Relaxed point defects in Hf3IrSi3 (C2/m)

Each is one defect in a periodic cell, named by the atoms that it adds and removes. Nearby atoms may have rearranged, and its site needn't be the most stable one. Unless it was free, the lattice is the bulk crystal's, which may come from another functional.

One Hf vacancy (Hf29Ir10Si30), relaxed in r2SCAN:
69
Lattice="-10.0088 0 0.0079 5.0044 9.7701 -0.0039 -5.5756 0 -11.886" pbc="T T T"
Si -9.747 0 -11.004
Hf -7.008 0 -10.965
Si -4.791 1.954 -10.983
Si -9.755 3.913 -11.001
Si -4.751 5.857 -11.005
Si -9.796 7.816 -10.979
Hf -12.02 1.954 -10.925
Hf -7.001 3.883 -10.926
Hf -12.005 5.887 -10.922
Hf -7.016 7.816 -10.929
Hf -14.171 0 -9.186
Hf -9.167 1.948 -9.228
Hf -4.147 3.904 -9.23
Hf -9.151 5.866 -9.226
Hf -4.162 7.822 -9.232
Si -11.303 0 -9.104
Si -11.3 3.907 -9.113
Si -6.295 5.863 -9.117
Si -6.364 1.824 -9.02
Si -1.359 7.946 -9.024
Hf -7.072 3.912 -7.459
Hf -2.068 5.858 -7.463
Hf -12.097 1.951 -7.443
Hf -7.093 7.819 -7.447
Ir 0.003 7.795 -7.051
Ir -9.99 0 -7.008
Ir -5.001 1.975 -7.047
Ir -10.012 3.898 -7.024
Ir -5.007 5.872 -7.028
Si -8.764 1.918 -6.569
Si -3.759 7.852 -6.573
Si -3.849 0 -6.485
Si -3.817 3.908 -6.538
Si -8.821 5.862 -6.534
Si -11.768 0 -5.356
Si -6.739 1.921 -5.392
Si -1.762 3.909 -5.353
Si -1.735 7.85 -5.396
Si -6.766 5.862 -5.35
Ir -10.568 1.956 -4.874
Ir -5.576 3.893 -4.858
Ir -0.571 5.877 -4.862
Ir -5.564 7.814 -4.878
Ir -5.575 0 -4.757
Hf -8.462 0 -4.463
Hf -3.493 5.876 -4.451
Hf -3.493 1.949 -4.421
Hf -8.497 3.894 -4.447
Hf 1.511 7.821 -4.425
Si -9.278 1.941 -2.778
Si -4.289 3.916 -2.771
Si 0.716 5.854 -2.775
Si -4.273 7.829 -2.782
Si -4.276 0 -2.741
Hf -1.43 0 -2.669
Hf -6.446 1.963 -2.654
Hf -1.444 3.91 -2.657
Hf -6.448 5.86 -2.653
Hf -1.441 7.807 -2.658
Hf 1.424 3.903 -0.952
Hf -8.593 0 -0.927
Si -5.839 0 -0.868
Hf -3.581 1.965 -0.944
Si -0.819 1.957 -0.883
Si -5.829 3.913 -0.867
Hf -3.58 5.867 -0.948
Si -0.824 5.857 -0.871
Si -5.823 7.813 -0.879
Hf 1.423 7.805 -0.948

One Ir vacancy (Hf30Ir9Si30), relaxed in r2SCAN:
69
Lattice="-10.0088 0 0.0079 5.0044 9.7701 -0.0039 -5.5756 0 -11.886" pbc="T T T"
Si -9.763 0 -10.988
Si -4.751 1.957 -11.01
Si -9.761 3.9 -11.001
Si -4.757 5.871 -11.005
Si -9.755 7.813 -11.006
Hf -7.005 0 -10.926
Hf -12.005 1.952 -10.937
Hf -7.01 3.916 -10.946
Hf -12.015 5.854 -10.942
Hf -7.001 7.818 -10.941
Hf -14.146 0 -9.204
Hf -9.135 1.955 -9.201
Hf -4.123 3.925 -9.242
Hf -9.127 5.845 -9.238
Hf -4.131 7.815 -9.205
Si -11.298 0 -9.103
Si -6.293 1.97 -9.132
Si -11.299 3.905 -9.104
Si -6.295 5.865 -9.108
Si -1.288 7.8 -9.136
Hf -7.067 0 -7.472
Hf -12.115 1.944 -7.46
Hf -7.111 7.826 -7.464
Hf -7.074 3.893 -7.434
Hf -2.069 5.877 -7.437
Ir -4.995 1.969 -7.061
Ir 0.009 7.802 -7.065
Ir -9.991 0 -7.018
Ir -10.011 3.887 -7.014
Ir -5.006 5.883 -7.018
Si -3.922 0 -6.456
Si -8.777 1.945 -6.491
Si -3.818 3.923 -6.533
Si -8.823 5.847 -6.529
Si -3.773 7.825 -6.495
Si -11.818 0 -5.393
Si -6.653 1.761 -5.33
Si -1.778 3.906 -5.348
Si -6.782 5.864 -5.344
Si -1.649 8.009 -5.334
Ir -10.593 1.941 -4.857
Ir -5.604 3.864 -4.854
Ir -0.6 5.906 -4.858
Ir -5.589 7.829 -4.861
Hf -8.447 0 -4.432
Hf -3.561 1.905 -4.44
Hf -8.513 3.899 -4.436
Hf -3.509 5.871 -4.44
Hf 1.444 7.865 -4.444
Si -4.323 0 -2.763
Si -9.308 1.951 -2.764
Si -4.289 3.905 -2.775
Si 0.716 5.865 -2.779
Si -4.304 7.819 -2.768
Hf -1.443 0 -2.664
Hf -1.464 3.908 -2.659
Hf -6.469 5.862 -2.655
Hf -6.466 1.977 -2.634
Hf -1.462 7.793 -2.638
Hf 1.426 3.91 -0.953
Hf -8.581 0 -0.925
Si -5.829 0 -0.886
Hf -3.579 1.945 -0.933
Si -0.828 1.952 -0.878
Si -5.827 3.909 -0.879
Hf -3.578 5.86 -0.95
Si -0.823 5.862 -0.883
Si -5.832 7.818 -0.874
Hf 1.425 7.825 -0.937

One Si vacancy (Hf30Ir10Si29), relaxed in r2SCAN:
69
Lattice="-10.0088 0 0.0079 5.0044 9.7701 -0.0039 -5.5756 0 -11.886" pbc="T T T"
Si -9.754 0 -10.998
Si -4.737 1.937 -11
Si -9.752 3.909 -11.003
Si -4.748 5.861 -11.007
Si -9.741 7.833 -10.996
Hf -6.992 0 -10.934
Hf -11.999 1.959 -10.935
Hf -6.996 3.902 -10.932
Hf -12.001 5.869 -10.928
Hf -6.994 7.811 -10.939
Hf -9.128 1.968 -9.222
Hf -4.113 3.917 -9.236
Hf -9.118 5.853 -9.232
Hf -4.124 7.802 -9.226
Hf -14.144 0 -9.126
Si -11.315 0 -9.099
Si -6.285 1.939 -9.121
Si -11.292 3.92 -9.103
Si -6.288 5.85 -9.107
Si -1.281 7.831 -9.125
Hf -7.105 0 -7.456
Hf -12.115 1.976 -7.446
Hf -7.036 3.867 -7.434
Hf -2.032 5.903 -7.438
Hf -7.11 7.794 -7.45
Ir -4.882 1.747 -7.082
Ir 0.123 8.023 -7.086
Ir -10.068 0 -7.007
Ir -9.998 3.925 -7.013
Ir -4.994 5.845 -7.017
Si -8.806 1.947 -6.514
Si -3.885 3.84 -6.525
Si -8.889 5.93 -6.521
Si -3.802 7.824 -6.518
Si -11.862 0 -5.376
Si -6.714 1.959 -5.384
Si -1.793 3.878 -5.367
Si -6.797 5.892 -5.363
Si -1.71 7.811 -5.388
Ir -5.544 0 -4.868
Ir -10.596 1.934 -4.868
Ir -5.591 7.837 -4.872
Ir -5.601 3.963 -4.792
Ir -0.597 5.807 -4.796
Hf -3.562 1.928 -4.474
Hf 1.443 7.842 -4.478
Hf -8.444 0 -4.426
Hf -8.49 3.902 -4.426
Hf -3.485 5.868 -4.429
Si -4.287 0 -2.77
Si -9.297 1.946 -2.775
Si -4.274 3.913 -2.758
Si 0.731 5.857 -2.762
Si -4.292 7.824 -2.778
Hf -1.433 0 -2.663
Hf -6.452 1.957 -2.653
Hf -1.452 3.893 -2.655
Hf -6.457 5.877 -2.651
Hf -1.448 7.813 -2.657
Hf -3.571 1.95 -0.951
Hf 1.433 7.82 -0.955
Hf -8.579 0 -0.941
Si -5.827 0 -0.871
Si -0.813 1.949 -0.879
Si -5.825 3.915 -0.872
Hf 1.432 3.9 -0.942
Hf -3.572 5.87 -0.938
Si -0.82 5.855 -0.876
Si -5.818 7.821 -0.875
